Relaxed crystal structures

Pd2PtAl6 (P-3m1), relaxed in r2SCAN:
{"group": "P-3m1", "cell": {"a": 4.168, "c": 10.249}, "sites": [["Pt", "1a", 0, 0, 0], ["Pd", "2d", "1/3", "2/3", 0.3344], ["Al", "2c", 0, 0, 0.2486], ["Al", "2d", "1/3", "2/3", 0.5836], ["Al", "2d", "1/3", "2/3", 0.0833]]}

PdPtGa2Al (P3m1), relaxed in r2SCAN:
{"group": "P3m1", "cell": {"a": 4.247, "c": 5.158}, "sites": [["Al", "1a", 0, 0, 0], ["Pd", "1b", "1/3", "2/3", 0.1725], ["Ga", "1b", "1/3", "2/3", 0.6575], ["Pt", "1c", "2/3", "1/3", 0.863], ["Ga", "1c", "2/3", "1/3", 0.3731]]}

IrPd2Al2Bi (P4/nmm), relaxed in r2SCAN:
{"group": "P4/nmm", "origin": 2, "cell": {"a": 4.139, "c": 12.042}, "sites": [["Ir", "2a", 0.75, 0.25, 0], ["Al", "2c", 0.25, 0.25, 0.1284], ["Al", "2c", 0.25, 0.25, 0.8689], ["Pd", "4f", 0.75, 0.25, 0.2561], ["Bi", "2c", 0.25, 0.25, 0.4267]]}

IrPd2Al2Pb (P4/nmm), relaxed in r2SCAN:
{"group": "P4/nmm", "origin": 2, "cell": {"a": 4.094, "c": 12.537}, "sites": [["Ir", "2a", 0.75, 0.25, 0], ["Al", "2c", 0.25, 0.25, 0.1249], ["Al", "2c", 0.25, 0.25, 0.8724], ["Pd", "4f", 0.75, 0.25, 0.2507], ["Pb", "2c", 0.25, 0.25, 0.4178]]}

RuPd2Al2Pb (P4/mmm), relaxed in r2SCAN:
{"group": "P4/mmm", "cell": {"a": 3.063, "c": 10.21}, "sites": [["Ru", "1a", 0, 0, 0], ["Pd", "2g", 0, 0, 0.2841], ["Al", "2h", 0.5, 0.5, 0.1368], ["Pb", "1d", 0.5, 0.5, 0.5]]}

IrPd2Al2Pb (P4/mmm), relaxed in r2SCAN:
{"group": "P4/mmm", "cell": {"a": 3.044, "c": 10.427}, "sites": [["Ir", "1a", 0, 0, 0], ["Pd", "2g", 0, 0, 0.2798], ["Al", "2h", 0.5, 0.5, 0.1448], ["Pb", "1d", 0.5, 0.5, 0.5]]}

IrPd2TlAl2 (P4/nmm), relaxed in r2SCAN:
{"group": "P4/nmm", "origin": 2, "cell": {"a": 4.078, "c": 12.46}, "sites": [["Ir", "2a", 0.75, 0.25, 0], ["Al", "2c", 0.25, 0.25, 0.1266], ["Al", "2c", 0.25, 0.25, 0.8705], ["Pd", "4f", 0.75, 0.25, 0.2552], ["Tl", "2c", 0.25, 0.25, 0.4249]]}

IrPd2Al2Pb (I4/mmm), relaxed in r2SCAN:
{"group": "I4/mmm", "cell": {"a": 4.095, "c": 25.13}, "sites": [["Ir", "4c", 0, 0.5, 0], ["Al", "4e", 0, 0, 0.0624], ["Al", "4e", 0, 0, 0.4365], ["Pd", "8g", 0, 0.5, 0.125], ["Pb", "4e", 0, 0, 0.2079]]}

IrPd3Al2Bi (P4/nmm), relaxed in PBEsol:
{"group": "P4/nmm", "origin": 2, "cell": {"a": 4.148, "c": 12.988}, "sites": [["Ir", "2a", 0.75, 0.25, 0], ["Al", "2c", 0.25, 0.25, 0.1183], ["Al", "2c", 0.25, 0.25, 0.8789], ["Pd", "4f", 0.75, 0.25, 0.234], ["Bi", "2c", 0.25, 0.25, 0.4048], ["Pd", "2c", 0.25, 0.25, 0.618]]}

IrPd2Al2Sb (P4/nmm), relaxed in PBEsol:
{"group": "P4/nmm", "origin": 2, "cell": {"a": 4.102, "c": 11.612}, "sites": [["Ir", "2a", 0.75, 0.25, 0], ["Al", "2c", 0.25, 0.25, 0.1339], ["Al", "2c", 0.25, 0.25, 0.8623], ["Pd", "4f", 0.75, 0.25, 0.2694], ["Sb", "2c", 0.25, 0.25, 0.4337]]}

IrPd2Al2Bi (I4/mmm), relaxed in r2SCAN:
{"group": "I4/mmm", "cell": {"a": 4.141, "c": 24.057}, "sites": [["Ir", "4c", 0, 0.5, 0], ["Al", "4e", 0, 0, 0.0644], ["Al", "4e", 0, 0, 0.4345], ["Pd", "8g", 0, 0.5, 0.1281], ["Bi", "4e", 0, 0, 0.2134]]}

RhPd2Al2Bi (P4/nmm), relaxed in PBEsol:
{"group": "P4/nmm", "origin": 2, "cell": {"a": 4.116, "c": 11.92}, "sites": [["Rh", "2a", 0.75, 0.25, 0], ["Al", "2c", 0.25, 0.25, 0.1286], ["Al", "2c", 0.25, 0.25, 0.8687], ["Pd", "4f", 0.75, 0.25, 0.2572], ["Bi", "2c", 0.25, 0.25, 0.4284]]}

Ir3Pd9Al8Bi4 (P-42m), relaxed in r2SCAN:
{"group": "P-42m", "cell": {"a": 5.864, "c": 12.053}, "sites": [["Pd", "1a", 0, 0, 0], ["Ir", "1d", 0.5, 0.5, 0], ["Ir", "2e", 0.5, 0, 0], ["Al", "4n", 0.2524, 0.2524, 0.1301], ["Al", "4n", 0.2528, 0.2528, 0.8672], ["Pd", "2g", 0, 0, 0.2551], ["Pd", "2h", 0.5, 0.5, 0.2589], ["Pd", "4m", 0, 0.5, 0.2562], ["Bi", "4n", 0.2504, 0.2504, 0.4271]]}

Pd2PtAl6 (Immm), relaxed in PBEsol:
{"group": "Immm", "cell": {"a": 4.178, "b": 12.504, "c": 5.868}, "sites": [["Pt", "2a", 0, 0, 0], ["Pd", "4g", 0, 0.3332, 0], ["Al", "4j", 0.5, 0, 0.2491], ["Al", "8l", 0, 0.1664, 0.2505]]}

Pd2PtAl6 (Immm), relaxed in r2SCAN:
{"group": "Immm", "cell": {"a": 4.188, "b": 12.528, "c": 5.881}, "sites": [["Pt", "2a", 0, 0, 0], ["Pd", "4g", 0, 0.3333, 0], ["Al", "4j", 0.5, 0, 0.2484], ["Al", "8l", 0, 0.1662, 0.2503]]}

Pd2PtAl6 (P3m1), relaxed in r2SCAN:
{"group": "P3m1", "cell": {"a": 4.17, "c": 10.174}, "sites": [["Al", "1a", 0, 0, 0], ["Pd", "1b", "1/3", "2/3", 0.0782], ["Al", "1c", "2/3", "1/3", 0.1786], ["Al", "1b", "1/3", "2/3", 0.3325], ["Pt", "1c", "2/3", "1/3", 0.426], ["Al", "1a", 0, 0, 0.5006], ["Al", "1c", "2/3", "1/3", 0.6698], ["Al", "1b", "1/3", "2/3", 0.8139], ["Pd", "1c", "2/3", "1/3", 0.9153]]}

Pd2PtAl6 (I4/mcm), relaxed in r2SCAN:
{"group": "I4/mcm", "cell": {"a": 6.019, "c": 15.863}, "sites": [["Pt", "4a", 0, 0, 0.25], ["Pd", "8f", 0, 0, 0.0828], ["Al", "8h", 0.1648, 0.6648, 0], ["Al", "16l", 0.163, 0.663, 0.3323]]}

Pd2PtAl6 (P1), relaxed in r2SCAN:
{"group": "P1", "cell": {"a": 6.628, "b": 7.371, "c": 7.391, "alpha": 60.16, "beta": 73.28, "gamma": 88.98}, "sites": [["Pd", "1a", 0, 0, 0], ["Pd", "1a", 0.0002, 0.6668, 0.6667], ["Pd", "1a", 0.0012, 0.3334, 0.333], ["Pd", "1a", 0.5588, 0.0932, 0.1471], ["Pt", "1a", 0.5546, 0.4271, 0.4822], ["Pt", "1a", 0.5549, 0.7612, 0.8145], ["Al", "1a", 0.1518, 0.3555, 0.6158], ["Al", "1a", 0.1525, 0.689, 0.9498], ["Al", "1a", 0.154, 0.0215, 0.2823], ["Al", "1a", 0.4057, 0.0726, 0.8638], ["Al", "1a", 0.4053, 0.7382, 0.532], ["Al", "1a", 0.4073, 0.4059, 0.1972], ["Al", "1a", 0.6381, 0.4385, 0.7879], ["Al", "1a", 0.6386, 0.1053, 0.4537], ["Al", "1a", 0.6386, 0.7703, 0.1206], ["Al", "1a", 0.9194, 0.6546, 0.3598], ["Al", "1a", 0.9198, 0.9879, 0.6935], ["Al", "1a", 0.9226, 0.3216, 0.0256]]}
